Relaxed structures from a DFT study of the gas-phase addition MoO2F2 + SiH4 → MoO(SiH3)(OH)F2

They can include metastable forms and fragments. Learned potentials proposed many of the starting structures.

A free molecule (2 F, 4 H, 1 Mo, 2 O and 1 Si atoms, singlet), relaxed in ωB97X-D3(BJ):
10
pbc="F F F"
Mo 0.919 0.724 0.251
F 0.227 0.574 1.99
F 2.552 0.165 0.956
O 1.155 -0.022 -1.421
H 0.908 -0.819 -1.901
O 0.527 2.287 -0.095
Si -1.281 -0.519 0.067
H -2.34 0.178 0.828
H -1.693 -0.725 -1.348
H -0.971 -1.842 0.672
